Relaxed structures: amorphous SiO2/HfO2 with an oxide layer of 50% Tb and 50% Tl

Each slab has the added oxide between SiO2 below and HfO2 above. Learned potentials melted, quenched and relaxed it. DFT then relaxed only its middle, for up to 12 steps.

A slab (Hf24O104Si24Tb4Tl4), relaxed in r2SCAN:
160
Lattice="10.5 0 0 0 10.5 0 0 0 29" pbc="T T F"
O 2.804 2.815 5.339
O 8.186 3.61 5.32
O 4.209 0.537 5.55
O 5.684 2.677 5.486
O 9.304 6.249 5.576
O 7.726 0.898 5.704
O 0.268 4.088 5.66
O 0.856 7.983 5.761
Si 4.201 2.12 5.912
Si 7.235 2.443 5.994
Si 9.264 4.665 5.993
O 8.827 8.846 6.003
O 6.186 9.282 5.982
O 3.549 8.567 6.069
Si 1.425 3.113 6.23
Si 9.853 7.605 6.313
Si 4.667 9.713 6.37
Si 7.643 9.903 6.395
O 0.707 1.694 6.624
Si 2.077 8.446 6.745
O 1.689 9.894 7.349
O 4.124 2.274 7.517
O 8.797 4.752 7.548
O 7.365 2.613 7.617
O 1.978 3.761 7.616
Si 0.971 0.713 7.907
O 10.065 7.369 7.939
O 2.145 7.383 7.978
O 4.688 10.034 7.959
O 7.71 10.076 8.006
Si 2.926 2.761 8.484
Si 7.881 3.848 8.534
O 10.11 0.345 8.67
O 1.993 1.491 8.914
Si 0.854 7.152 8.942
O 6.563 4.507 9.224
Si 8.674 10.393 9.269
Si 4.494 9.902 9.557
O 3.525 3.625 9.671
O 0.966 5.722 9.685
O 8.947 3.712 9.778
O 8.112 1.183 10.062
O 0.826 8.331 10.057
O 3.242 8.994 10.066
O 4.5 0.902 10.175
O 5.8 9.236 10.231
O 5.994 6.767 10.387
O 8.784 9.232 10.419
Si 6.293 5.231 10.653
Si 2.073 8.48 11.128
Si 3.662 3.842 11.246
Si 8.962 4.175 11.335
Si 1.2 5.58 11.29
Si 5.714 8.056 11.336
O 4.994 4.712 11.488
Si 7.895 1.553 11.616
O 7.626 5.071 11.588
Si 4.977 1.346 11.68
O 6.4 2.162 11.683
O 2.269 4.459 11.771
O 10.255 5.029 11.837
O 1.903 6.948 11.808
O 3.818 2.45 12.018
Si 8.461 9.141 12.028
Tl 1.271 1.373 12.172
O 8.86 2.764 12.159
O 7.08 8.248 12.229
O 4.492 7.904 12.34
O 2.004 9.487 12.356
O 8.204 0.22 12.489
O 5.103 0.214 12.742
O 9.332 8.414 13.144
Tb 3.733 9.504 13.89
O 2.649 1.11 14.19
Tl 4.355 5.938 14.229
Tb 7.491 7.365 14.415
O 4.377 3.367 14.645
O 5.832 8.783 14.808
O 6.859 5.281 14.927
Tl 10.151 10.339 14.869
Si 3.536 2.067 15.113
Tl 1.089 7.063 15.179
Tb 6.391 3.253 15.591
O 4.735 1.023 15.723
O 3.061 8.384 15.691
O 7.676 1.298 15.875
O 8.221 8.739 15.929
Hf 6.481 10.146 16.063
O 2.738 2.527 16.496
O 2.135 6.576 17.45
O 5.013 3.056 17.585
O 7.528 3.325 17.559
O 4.749 6.633 17.574
O 7.473 6.601 17.646
O 9.976 6.593 17.613
O 5.068 9.962 17.622
O 10.066 10.244 17.577
O 9.996 3.147 17.697
Tb 3.469 4.76 17.669
Hf 3.357 8.234 17.676
O 2.429 10.12 17.651
Hf 3.646 1.186 17.8
Hf 8.647 1.458 17.864
Hf 8.638 8.308 17.95
O 7.557 10.116 17.859
Hf 8.633 4.965 18.08
O 1.94 1.589 18.998
O 1.817 4.686 19.075
Hf 0.869 6.584 19.094
Hf 0.892 10.161 19.062
Hf 5.961 6.637 19.16
O 1.872 8.331 19.2
O 7.169 1.464 19.293
Hf 0.67 3.079 19.312
Hf 6.09 3.188 19.263
O 7.148 8.306 19.41
Hf 6.143 10.068 19.387
O 7.143 4.916 19.46
O 4.662 1.307 19.588
O 9.9 1.339 19.616
O 4.639 4.838 19.582
O 4.639 8.377 19.595
O 9.926 8.403 19.558
O 9.872 4.915 19.651
O 2.878 3.112 21.233
O 8.129 3.12 21.236
O 2.883 6.618 21.232
O 8.131 6.616 21.238
O 2.881 10.123 21.236
O 8.132 10.117 21.237
O 0.156 3.118 21.432
O 5.407 3.115 21.43
O 0.159 6.616 21.426
O 5.409 6.618 21.433
O 0.158 10.117 21.434
O 5.411 10.117 21.427
Hf 4.292 1.366 21.72
Hf 9.544 1.366 21.72
Hf 4.296 4.866 21.716
Hf 9.543 4.867 21.721
Hf 4.297 8.368 21.718
Hf 9.545 8.366 21.721
Hf 1.63 3.115 22.82
Hf 6.877 3.116 22.82
Hf 1.631 6.615 22.815
Hf 6.881 6.616 22.823
Hf 1.631 10.116 22.822
Hf 6.88 10.117 22.82
O 0.482 1.367 23.248
O 2.923 1.368 23.196
O 5.731 1.366 23.247
O 8.172 1.369 23.191
O 0.484 4.869 23.246
O 2.925 4.866 23.186
O 5.732 4.866 23.245
O 8.174 4.868 23.196
O 0.484 8.364 23.247
O 2.925 8.368 23.188
O 5.733 8.37 23.248
O 8.175 8.366 23.194

A slab (Hf24O104Si24Tb4Tl4), relaxed in r2SCAN:
160
Lattice="10.5 0 0 0 10.5 0 0 0 29" pbc="T T F"
O 7.322 1.73 5.182
O 6.641 9.567 5.261
O 9.236 10.458 5.29
O 7.495 7.1 5.447
O 0.609 8.67 5.406
O 7.77 4.581 5.499
O 1.306 0.767 5.65
Si 7.697 0.242 5.734
O 10.034 6.24 5.713
O 4.83 7.526 5.849
O 2.22 6.694 5.907
Si 0.179 10.134 5.945
Si 6.352 8.117 5.993
O 3.028 2.708 6.12
Si 7.357 3.101 6.088
Si 8.454 5.959 6.09
O 4.219 4.967 6.21
Si 0.727 7.261 6.207
Si 3.73 6.478 6.474
O 5.844 3.1 6.705
Si 1.938 1.7 6.822
Si 4.263 3.494 6.876
O 8.655 2.882 7.017
O 7.672 0.173 7.368
O 0.671 2.4 7.623
O 6.643 8.289 7.576
O 0.143 10.117 7.575
O 8.443 6.073 7.723
O 0.541 7.594 7.808
O 2.887 0.908 7.909
O 3.634 6.554 8.071
Si 9.725 2.888 8.204
Si 7.491 9.409 8.377
O 3.903 3.24 8.469
Si 0.024 8.908 8.656
O 10.012 4.357 8.839
O 8.894 8.793 8.908
Si 3.368 1.864 9.107
Si 8.847 5.47 9.196
O 9.77 2.038 9.64
Si 3.401 6.243 9.64
O 6.662 9.858 9.674
O 4.389 0.793 9.762
O 2.03 5.353 9.79
O 7.458 4.955 9.889
O 2.053 2.076 10.027
O 0.843 9.292 9.973
O 4.781 5.535 10.093
O 9.85 6.203 10.288
Si 5.589 0.054 10.642
O 3.074 7.528 10.624
Si 0.528 2.299 10.711
Si 0.734 5.407 10.79
Si 6.141 5.14 10.92
Tb 2.507 10.45 11.224
O 0.469 3.852 11.262
O 6.334 1.227 11.452
O 4.803 9.5 11.555
O 5.742 3.731 11.655
O 0.613 1.142 11.823
O 6.505 6.316 11.932
O 3.803 1.735 12.123
O 1.2 6.335 12.069
Tl 9.651 9.475 12.061
Si 5.313 2.261 12.248
Si 2.45 7.403 12.178
O 2.004 8.893 12.722
Tb 5.506 7.851 12.997
O 3.622 6.853 13.111
Tl 8.785 2.629 13.412
O 5.736 2.193 13.821
Tl 3.168 4.203 13.884
O 5.762 10.021 14.472
O 0.152 3.484 14.648
Si 5.429 1.085 14.981
Tl 9.967 5.875 14.967
O 6.27 7.236 15.034
O 10.432 9.506 15.031
Tb 2.075 10.028 15.094
O 3.852 1.033 15.42
O 8.918 1.129 15.539
O 7.834 4.324 15.475
O 3.686 8.682 15.811
Si 0.833 3.099 16.031
O 4.653 4.981 15.973
Si 9.292 10.15 15.969
O 1.621 1.68 16.12
Hf 5.689 8.81 16.097
O 6.255 1.463 16.283
O 1.957 4.274 16.302
Hf 6.523 5.503 16.26
O 7.953 9.162 16.285
Tb 8.016 2.589 16.959
O 10.279 3.181 17.318
O 2.092 10.048 17.424
Hf 3.274 1.304 17.487
Hf 3.327 5.033 17.485
O 4.957 7.232 17.522
O 10.158 6.898 17.624
O 9.827 10.048 17.568
O 2.337 6.771 17.718
O 4.806 10.129 17.701
O 7.406 6.653 17.812
O 4.018 3.118 17.882
O 6.646 4.16 17.874
Hf 8.752 8.206 18.028
Hf 3.261 8.489 18.036
O 1.805 1.603 18.91
O 6.995 1.681 18.95
O 1.889 4.722 19.078
Hf 0.64 10.338 19.148
Hf 5.559 3.209 19.196
Hf 0.811 6.579 19.183
Hf 5.94 6.98 19.236
O 7.07 8.78 19.151
Hf 6.014 0.008 19.303
Hf 0.479 3.258 19.26
O 1.77 8.555 19.436
O 4.778 5.174 19.553
O 4.508 1.396 19.683
O 9.904 1.487 19.731
O 9.914 4.998 19.735
O 4.551 8.468 19.721
O 9.765 8.555 19.723
O 0.509 3.273 21.347
O 5.758 3.278 21.34
O 0.511 6.779 21.346
O 5.759 6.774 21.338
O 5.76 10.275 21.34
O 0.511 10.275 21.35
O 3.228 3.276 21.532
O 8.483 3.277 21.539
O 3.233 6.776 21.539
O 8.481 6.779 21.534
O 3.232 10.279 21.532
O 8.485 10.276 21.54
Hf 4.348 1.528 21.819
Hf 9.6 1.527 21.831
Hf 4.346 5.025 21.821
Hf 9.596 5.029 21.825
Hf 4.349 8.528 21.819
Hf 9.601 8.526 21.83
Hf 1.762 3.274 22.929
Hf 7.009 3.276 22.926
Hf 1.762 6.776 22.93
Hf 7.009 6.775 22.924
Hf 1.767 10.275 22.931
Hf 7.012 10.274 22.926
O 0.468 1.527 23.307
O 2.912 1.526 23.348
O 5.716 1.529 23.293
O 0.464 5.03 23.298
O 2.907 5.022 23.35
O 5.712 5.027 23.297
O 8.155 5.029 23.349
O 0.47 8.525 23.305
O 2.913 8.529 23.349
O 5.717 8.527 23.294
O 8.157 1.526 23.352
O 8.158 8.524 23.353

A slab (Hf24O104Si24Tb4Tl4), relaxed in r2SCAN:
160
Lattice="10.5 0 0 0 10.5 0 0 0 29" pbc="T T F"
O 9.89 1.242 5.216
O 2.17 0.05 5.257
O 4.675 0.869 5.282
O 7.197 1.579 5.459
O 4.207 8.718 5.618
O 5.341 3.475 5.737
Si 0.76 0.581 5.909
Si 3.661 10.243 5.887
Si 5.706 1.906 6.002
O 4.379 6.017 5.996
O 2.787 3.875 6.098
Si 8.631 1.666 6.209
Si 4.265 4.461 6.451
Si 4.683 7.5 6.609
O 0.191 9.733 6.616
O 1.183 1.843 6.835
O 8.65 3.185 6.798
O 0.354 4.46 6.767
O 6.298 7.531 6.87
Si 1.56 3.396 7.046
O 8.454 5.859 7.173
Si 9.352 4.511 7.402
O 8.646 0.603 7.452
O 3.704 10.429 7.512
O 5.608 1.663 7.619
Si 7.62 7.162 7.757
O 8.622 8.437 7.754
Si 9.533 9.768 7.758
O 3.813 7.754 7.965
O 4.452 4.374 8.075
Si 4.726 0.668 8.542
O 2.054 3.38 8.591
O 9.582 4.357 8.998
Si 3.272 4.279 9.231
O 10.283 9.673 9.188
O 7.702 6.646 9.322
O 10.32 6.865 9.28
O 5.88 10.347 9.342
Si 3.19 7.38 9.439
O 2.787 5.794 9.479
O 3.731 1.224 9.714
Si 9.199 5.806 9.802
O 1.882 8.272 9.774
Tl 6.842 3.818 10.005
Si 0.276 8.286 9.961
O 8.034 1.385 10.164
Si 6.784 0.495 10.586
O 3.876 3.577 10.573
O 4.266 7.69 10.587
Tl 10.209 1.349 10.976
Si 4.16 2.027 11.074
O 5.738 1.66 11.269
O 8.913 5.647 11.326
O 10.017 8.368 11.374
O 6.072 6.104 11.551
O 7.098 9.828 11.636
Tb 7.645 7.645 11.698
Si 4.72 6.869 11.932
O 3.51 1.705 12.509
O 3.588 5.906 12.492
O 1.967 9.271 13.025
O 5.19 7.982 13.063
Tb 0.203 8.16 13.469
Tl 7.159 4.701 13.557
O 0.933 6.044 13.622
O 7.999 7.112 13.701
O 2.313 3.559 13.896
Tl 6.551 0.483 13.952
Si 2.976 2.139 14.023
Hf 2.892 5.476 14.292
Si 2.443 9.86 14.424
O 1.984 0.944 14.519
O 9.218 9.454 14.515
Si 4.732 8.223 14.638
O 4.066 9.745 14.677
O 9.734 4.327 14.864
Si 0.182 5.632 15.009
O 3.53 7.256 15.021
O 4.13 2.181 15.219
O 4.384 4.729 15.435
O 9.971 7.01 15.45
Hf 8.148 7.976 15.503
O 6.05 8.166 15.57
O 1.55 9.116 15.575
O 8.445 2.166 15.813
O 1.458 5.333 15.954
Tb 9.688 0.339 16.13
Si 8.963 3.661 16.159
Si 4.119 3.429 16.321
O 7.671 4.605 16.355
O 7.803 9.724 16.692
O 2.848 3.489 17.345
O 10.07 3.678 17.397
O 5.289 3.228 17.466
O 8.004 7.09 17.459
Hf 1.55 8.263 17.459
Tb 6.793 1.452 17.646
O 0.123 9.687 17.693
O 5.403 10.209 17.833
O 2.76 6.632 17.929
O 5.551 6.693 17.941
O 0.262 6.708 17.96
Hf 1.511 4.995 18.088
Hf 6.54 8.535 18.055
Hf 6.899 5.085 18.16
O 8.838 1.113 18.268
O 2.814 9.12 18.645
O 7.538 3.197 18.734
O 2.997 1.496 19.291
Hf 9.311 7.064 19.273
Hf 4.078 3.103 19.35
Hf 9.43 3.157 19.355
Hf 4.168 6.55 19.376
O 8.138 8.817 19.352
Hf 9.735 10.242 19.412
Hf 4.126 10.382 19.405
O 8.319 5.361 19.478
O 2.962 4.817 19.578
O 0.318 4.684 19.744
O 5.537 1.533 19.79
O 5.474 4.931 19.779
O 5.313 8.44 19.815
O 0.123 1.53 19.914
O 0.242 8.458 19.919
O 4.294 3.218 21.491
O 9.545 3.212 21.487
O 4.287 6.727 21.495
O 9.539 6.722 21.487
O 4.285 10.225 21.492
O 9.536 10.222 21.485
O 1.573 3.219 21.679
O 6.822 3.22 21.679
O 1.565 6.721 21.686
O 6.814 6.722 21.688
O 1.563 10.223 21.686
O 6.813 10.221 21.687
Hf 0.451 1.471 21.971
Hf 5.701 1.472 21.974
Hf 0.456 4.967 21.97
Hf 5.705 4.969 21.975
Hf 0.45 8.472 21.972
Hf 5.698 8.473 21.98
Hf 3.038 3.219 23.073
Hf 8.29 3.217 23.07
Hf 3.036 6.722 23.076
Hf 8.289 6.72 23.072
Hf 3.034 10.223 23.076
Hf 8.286 10.22 23.072
O 4.329 1.472 23.448
O 9.579 1.466 23.445
O 4.333 4.971 23.444
O 9.584 4.966 23.438
O 9.58 8.472 23.442
O 1.887 1.475 23.501
O 7.139 1.473 23.5
O 1.892 4.969 23.499
O 7.145 4.968 23.5
O 1.887 8.472 23.499
O 4.328 8.477 23.452
O 7.14 8.471 23.502

A slab (Hf24O104Si24Tb4Tl4), relaxed in r2SCAN:
160
Lattice="10.5 0 0 0 10.5 0 0 0 29" pbc="T T F"
O 2.688 8.373 5.185
O 5.634 8.903 5.224
O 8.114 7.74 5.282
O 8.917 5.226 5.517
O 0.233 7.231 5.506
O 9.83 2.774 5.729
O 7.098 3.295 5.933
O 2.514 5.866 5.854
Si 9.237 6.753 5.945
Si 4.132 8.754 5.886
O 1.936 1.716 6.005
Si 1.753 7.309 6.032
Si 7.04 8.724 6.029
O 4.581 2.198 6.194
Si 8.638 3.799 6.23
O 4.945 4.82 6.175
O 7.721 10.191 6.248
O 3.812 10.216 6.494
O 10.269 0.332 6.601
Si 0.407 1.832 6.556
Si 5.612 3.394 6.598
Si 3.354 1.25 6.706
Si 3.883 5.871 6.75
O 4.424 7.41 6.775
Si 8.854 0.055 7.36
O 9.16 6.843 7.568
O 6.888 8.104 7.55
O 1.863 7.658 7.652
O 8.757 3.938 7.857
O 0.353 2.418 8.095
O 8.46 1.379 8.21
O 5.71 3.415 8.203
O 3.043 1.366 8.274
O 3.432 5.638 8.305
Si 8.254 7.881 8.422
O 9.001 9.326 8.405
Si 9.342 2.672 8.688
Si 2.546 6.866 8.93
Si 3.421 0.986 9.803
Si 5.455 3.428 9.831
O 1.122 6.573 9.778
O 3.402 7.861 9.799
O 8.779 7.37 9.911
O 4.35 2.24 10.239
O 9.628 2.79 10.259
Tl 2.063 4.022 10.338
O 1.912 0.887 10.415
O 0.299 9.047 10.37
O 4.193 10.149 10.353
O 4.933 4.785 10.492
Si 10.362 7.457 10.521
O 6.846 2.968 10.556
Si 3.63 8.771 11.125
Si 1.03 10.236 11.179
Si 9.914 2.248 11.777
O 10.36 0.67 11.854
O 2.256 9.361 11.907
O 7.535 5.132 11.996
O 10.325 6.955 12.035
Si 7.253 3.543 12.062
O 4.391 7.828 12.147
O 0.625 3.143 12.37
O 8.517 2.579 12.538
Tb 5.07 5.598 12.523
Tl 5.254 1.076 12.841
O 2.97 4.343 12.912
O 5.964 3.468 13.034
Tb 8.677 6.327 13.408
Si 1.841 3.352 13.514
O 2.415 1.792 13.746
O 8.362 8.659 13.831
Tl 1.853 7.712 13.899
O 6.489 6.869 14.026
O 0.916 10.064 14.538
Si 6.957 8.322 14.602
O 5.732 9.412 14.63
O 1.084 3.851 14.837
Si 2.056 0.65 14.909
O 8.978 4.891 15.004
O 3.469 10.384 15.259
Tl 4.572 3.678 15.527
Tb 9.411 10.024 15.693
O 5.665 1.341 15.764
O 8.967 1.677 15.785
Si 5.027 10.355 15.786
Hf 9.876 3.451 15.904
O 7.564 8.448 16.105
O 1.522 1.505 16.163
O 5.311 9.764 17.289
Tb 7.138 1.773 17.488
O 0.179 9.781 17.526
O 0.56 3.571 17.663
O 5.851 3.646 17.677
O 8.504 3.652 17.66
O 0.583 6.825 17.827
O 5.824 6.768 17.802
O 8.144 10.283 17.81
O 3.106 3.447 17.891
O 3.045 6.873 17.877
O 8.329 6.804 17.997
O 2.783 10.375 18.035
Hf 1.91 1.752 18.091
Hf 7.043 8.475 18.075
Hf 1.819 5.19 18.286
Hf 7.043 5.186 18.282
Hf 1.702 8.559 18.275
O 5.544 1.49 19.112
O 0.338 1.539 19.275
Hf 4.567 3.321 19.341
Hf 4.398 10.33 19.307
Hf 9.576 10.318 19.286
Hf 9.676 3.339 19.361
Hf 4.472 6.878 19.355
Hf 9.738 6.852 19.402
O 5.601 8.664 19.556
O 8.391 1.687 19.73
O 0.393 5.085 19.694
O 5.637 5.11 19.735
O 0.378 8.611 19.748
O 3.134 1.681 19.827
O 3.112 5.141 19.826
O 3.085 8.566 19.829
O 8.34 8.614 19.785
O 8.359 5.036 19.856
O 4.256 3.368 21.479
O 9.508 3.36 21.481
O 4.263 6.86 21.479
O 9.511 6.863 21.478
O 4.261 10.358 21.482
O 9.511 10.36 21.481
O 1.732 3.361 21.676
O 6.982 3.361 21.675
O 1.738 6.863 21.671
O 6.987 6.862 21.678
O 1.735 10.362 21.676
O 6.985 10.36 21.672
Hf 2.848 1.612 21.965
Hf 8.099 1.611 21.965
Hf 2.85 5.112 21.963
Hf 8.098 5.111 21.964
Hf 2.854 8.612 21.965
Hf 8.103 8.611 21.966
Hf 0.262 3.36 23.065
Hf 5.511 3.361 23.062
Hf 0.269 6.861 23.06
Hf 5.516 6.861 23.065
Hf 0.266 10.359 23.064
Hf 5.519 10.36 23.063
O 4.222 1.617 23.434
O 9.471 1.612 23.438
O 4.219 5.114 23.439
O 9.472 5.114 23.435
O 4.227 8.611 23.439
O 9.477 8.613 23.438
O 1.411 1.61 23.492
O 6.662 1.61 23.488
O 1.412 5.112 23.486
O 6.661 5.11 23.489
O 1.418 8.61 23.488
O 6.668 8.613 23.49

A slab (Hf24O104Si24Tb4Tl4), relaxed in r2SCAN:
160
Lattice="10.5 0 0 0 10.5 0 0 0 29" pbc="T T F"
O 8.064 9.692 5.112
O 6.904 7.275 5.353
O 8.141 2.042 5.553
O 1.685 6.778 5.623
O 9.667 7.594 5.627
O 1.143 9.414 5.617
O 4.306 6.373 5.749
Si 8.178 8.204 5.817
O 1.596 1.596 5.93
O 2.412 4.269 5.991
Si 8.206 0.493 6.106
Si 0.683 7.931 6.151
O 10.346 3.455 6.305
Si 2.838 5.842 6.276
Si 5.647 7.048 6.405
Si 0.858 0.258 6.498
O 9.749 0.4 6.621
Si 1.409 3.101 6.564
Si 8.802 3.103 6.63
O 8.108 4.556 6.804
O 5.395 8.51 7.134
O 6.993 0.261 7.201
O 7.948 8.412 7.437
O 6.148 6.028 7.553
O 0.767 7.976 7.781
O 2.857 6.079 7.87
Si 6.639 9.309 7.87
O 8.52 2.298 8.026
O 1.36 10.481 8.021
Si 7.375 5.182 8.122
O 1.627 2.932 8.15
Si 0.899 9.18 8.872
O 6.852 3.969 9.055
O 8.219 6.065 9.178
Si 7.786 2.68 9.442
Si 3.365 5.807 9.395
O 6.166 9.559 9.389
Si 2.408 2.967 9.527
O 3.461 4.18 9.56
O 2.307 8.869 9.602
O 4.888 6.278 9.755
O 3.047 1.532 9.914
O 6.748 1.552 9.873
O 10.238 9.188 10.011
O 2.51 6.57 10.52
Si 6.247 0.194 10.552
O 8.857 2.82 10.699
O 1.323 3.313 10.687
Si 8.044 6.266 10.793
O 9.504 6.873 11.144
Si 2.636 8.278 11.075
Si 5.209 6.897 11.207
O 6.787 7.278 11.18
O 4.924 0.586 11.398
Si 3.315 0.813 11.357
Si 10.251 8.263 11.365
O 4.224 8.126 11.56
O 7.338 10.152 11.579
O 7.785 5.014 11.729
O 2.603 9.957 11.774
O 1.229 8.018 11.971
Si 1.705 3.215 12.239
O 9.53 0.907 12.332
Si 9.271 2.505 12.251
O 4.929 5.758 12.413
O 2.724 1.945 12.458
O 9.453 8.924 12.603
Si 8.476 10.209 12.69
O 2.443 4.516 12.844
O 0.2 3.134 12.913
O 8.253 2.854 13.46
Tb 6.734 4.428 13.481
Si 3.756 5.253 13.502
Tl 0.481 6.346 13.922
O 7.871 10.223 14.142
Tl 1.118 10.257 14.23
O 4.639 4.18 14.324
O 3.161 6.479 14.336
O 7.878 5.136 15.133
Tl 3.848 2.138 15.416
Tb 9.468 3.663 15.471
Tl 8.17 7.319 15.751
Tb 7.973 0.334 16.112
O 9.901 1.55 16.103
O 0.494 4.995 16.124
Tb 2.99 7.551 16.202
O 0.997 8.497 16.163
O 6.253 1.667 16.254
O 4.587 8.975 16.585
O 9.547 3.482 17.811
O 9.399 10.117 17.798
O 4.335 6.639 17.9
O 9.64 6.851 17.898
Hf 0.193 1.579 17.985
O 1.579 3.175 18.006
O 4.421 3.446 17.963
O 1.739 6.815 18.009
O 6.865 6.803 18.025
O 1.505 10.44 18.021
O 6.94 3.521 18.12
Hf 0.378 5.102 18.122
Hf 0.338 8.571 18.088
O 6.722 10.264 18.052
Hf 5.785 1.823 18.165
Hf 5.576 8.463 18.169
Hf 5.593 5.083 18.497
O 4.069 1.275 19.142
O 9.371 1.551 19.515
Hf 2.938 3.257 19.465
Hf 8.342 3.394 19.548
Hf 8.314 6.855 19.544
O 4.061 8.692 19.461
Hf 8.197 10.232 19.545
Hf 3 6.775 19.567
Hf 2.75 10.338 19.584
O 9.439 5.113 19.737
O 9.393 8.58 19.77
O 1.666 5.035 19.89
O 4.17 5.058 19.903
O 1.574 8.54 19.935
O 6.874 1.615 19.951
O 6.857 8.557 20.002
O 1.657 1.598 20.053
O 6.899 5.13 20.054
O 2.772 3.329 21.656
O 8.028 3.326 21.664
O 2.777 6.825 21.656
O 8.028 6.819 21.661
O 2.772 10.322 21.655
O 8.022 10.329 21.663
O 5.498 3.325 21.849
O 0.242 10.325 21.848
O 0.248 3.329 21.86
O 0.249 6.829 21.853
O 5.5 6.825 21.858
O 5.496 10.328 21.858
Hf 1.358 1.575 22.136
Hf 6.613 1.577 22.147
Hf 1.363 5.08 22.141
Hf 6.615 5.074 22.144
Hf 1.362 8.579 22.138
Hf 6.611 8.577 22.144
Hf 4.025 3.325 23.24
Hf 4.024 6.824 23.244
Hf 9.278 6.826 23.246
Hf 4.022 10.325 23.242
Hf 9.276 10.325 23.244
Hf 9.276 3.326 23.251
O 2.725 1.575 23.608
O 7.979 1.58 23.623
O 2.727 5.081 23.619
O 7.979 5.075 23.622
O 2.729 8.577 23.613
O 7.981 8.575 23.614
O 5.167 1.58 23.668
O 10.42 1.571 23.664
O 5.169 5.071 23.663
O 10.422 5.081 23.669
O 5.17 8.575 23.668
O 10.423 8.578 23.666

A slab (Hf24O104Si24Tb4Tl4), relaxed in r2SCAN:
160
Lattice="10.5 0 0 0 10.5 0 0 0 29" pbc="T T F"
O 3.106 8.949 5.061
O 0.48 10.253 5.09
O 5.95 8.423 5.213
O 4.925 0.256 5.542
O 8.492 9.428 5.649
Si 4.584 9.181 5.739
O 8.967 1.576 5.791
Si 1.683 9.349 5.785
O 7.892 6.78 5.888
Si 9.61 0.079 5.969
Si 7.364 8.308 6.057
O 0.907 7.991 6.178
O 6.48 2.259 6.305
O 8.209 4.13 6.481
O 10.202 5.732 6.6
Si 5.309 1.259 6.746
Si 8.014 2.541 6.713
Si 8.597 5.654 6.831
O 3.987 2.076 7.115
O 2.145 10.183 7.096
Si 0.682 6.831 7.256
O 4.511 8.769 7.333
O 10.131 0.107 7.526
O 2.105 6.207 7.628
O 7.072 8.589 7.64
O 5.833 0.377 8.009
Si 1.116 0.447 8.09
O 1.533 2.036 8.075
O 8.243 2.182 8.285
Si 3.064 2.583 8.313
Si 5.747 9.278 8.279
O 3.358 4.165 8.38
O 8.265 6.064 8.381
O 0.012 7.313 8.661
Si 2.675 5.5 8.948
O 7.562 10.169 9.24
O 3.83 6.565 9.383
Si 9.214 6.84 9.505
O 1.241 10.258 9.523
Si 8.002 1.214 9.556
O 3.573 1.877 9.694
O 5.298 8.811 9.731
O 1.932 5.1 10.335
O 8.597 8.091 10.349
Si 4.242 7.767 10.395
O 9.141 0.561 10.624
O 6.887 1.852 10.566
O 9.653 5.753 10.597
Si 8.186 9.621 10.645
Tl 6.461 4.468 10.794
O 2.911 8.621 10.81
Si 1.75 9.739 10.961
Si 3.454 1.718 11.303
O 5.053 7.095 11.585
O 2.348 0.585 11.693
O 7.012 9.928 11.735
O 0.528 9.113 11.807
O 4.832 1.157 11.941
O 3.055 3.188 11.876
Si 2.142 4.548 11.887
Si 6.452 0.981 11.954
O 8.576 3.848 12.002
Si 9.722 4.95 12.003
O 0.608 4.099 12.253
O 2.699 5.637 12.941
O 9.759 6.019 13.237
O 7.107 1.551 13.266
O 8.895 8.417 13.305
Si 10.317 9.284 13.305
O 10.047 0.314 13.54
Tb 9.119 2.233 13.574
Tb 4.718 6.521 13.552
O 7.232 6.236 13.909
O 5.481 4.288 13.984
Si 8.737 6.988 14.065
O 0.821 8.645 14.379
O 3.663 8.11 14.492
Si 6.965 4.702 14.61
Tl 2.719 10.343 14.578
O 8.263 3.824 14.753
Tb 1.819 6.8 14.923
O 2.566 3.535 15.19
O 9.011 7.16 15.628
O 10.353 1.986 15.809
Tl 5.753 8.929 15.828
Hf 4.409 3.991 15.91
O 0.32 5.368 15.88
O 3.624 5.873 15.997
O 6.376 4.937 16.098
Hf 1.024 3.595 16.302
Tl 6.995 1.476 16.791
O 4.342 2.192 16.82
O 1.57 7.356 17.312
Hf 9.918 6.592 17.354
Hf 10.358 0.885 17.505
O 8.867 10.099 17.528
O 1.649 10.21 17.585
O 4.741 10.126 17.716
O 4.732 4.621 17.936
O 1.777 4.733 17.904
O 8.811 4.995 17.935
Tb 6.722 5.987 17.922
Hf 3.269 1.016 18.047
O 1.484 2.25 17.954
O 5.081 7.427 18.046
O 8.121 7.592 18.046
Hf 3.244 6.259 18.063
O 9.413 2.226 18.537
O 6.736 2.61 18.994
O 10.317 7.73 19.112
Hf 1.457 8.859 19.117
Hf 8.663 9.102 19.215
Hf 4.874 8.995 19.337
Hf 8.554 3.682 19.449
O 3.479 2.443 19.496
Hf 1.732 3.635 19.548
O 3.107 7.794 19.452
Hf 5.146 3.547 19.59
O 10.412 10.247 19.727
O 6.775 9.65 19.789
O 3.266 10.302 19.791
O 3.257 5.042 19.883
O 6.78 4.985 19.874
O 10.398 4.434 19.954
O 1.568 1.522 21.445
O 5.069 1.522 21.448
O 8.57 1.523 21.448
O 1.571 6.774 21.454
O 5.07 6.77 21.451
O 8.573 6.774 21.451
O 1.573 4.247 21.643
O 5.072 4.243 21.645
O 8.573 4.247 21.648
O 1.573 9.495 21.646
O 5.073 9.493 21.643
O 8.571 9.495 21.645
Hf 3.324 0.108 21.928
Hf 6.823 0.11 21.931
Hf 10.321 0.11 21.929
Hf 3.323 5.36 21.933
Hf 6.822 5.359 21.933
Hf 10.322 5.362 21.936
Hf 1.572 2.771 23.031
Hf 5.071 2.771 23.034
Hf 8.572 2.771 23.034
Hf 1.571 8.024 23.039
Hf 5.072 8.022 23.035
Hf 8.571 8.023 23.035
O 3.321 1.476 23.399
O 6.823 1.476 23.405
O 10.322 1.476 23.401
O 3.323 6.726 23.407
O 6.822 6.727 23.404
O 10.321 6.728 23.41
O 3.322 3.917 23.459
O 6.821 3.917 23.46
O 10.325 3.917 23.458
O 3.323 9.169 23.459
O 6.82 9.168 23.459
O 10.321 9.17 23.458
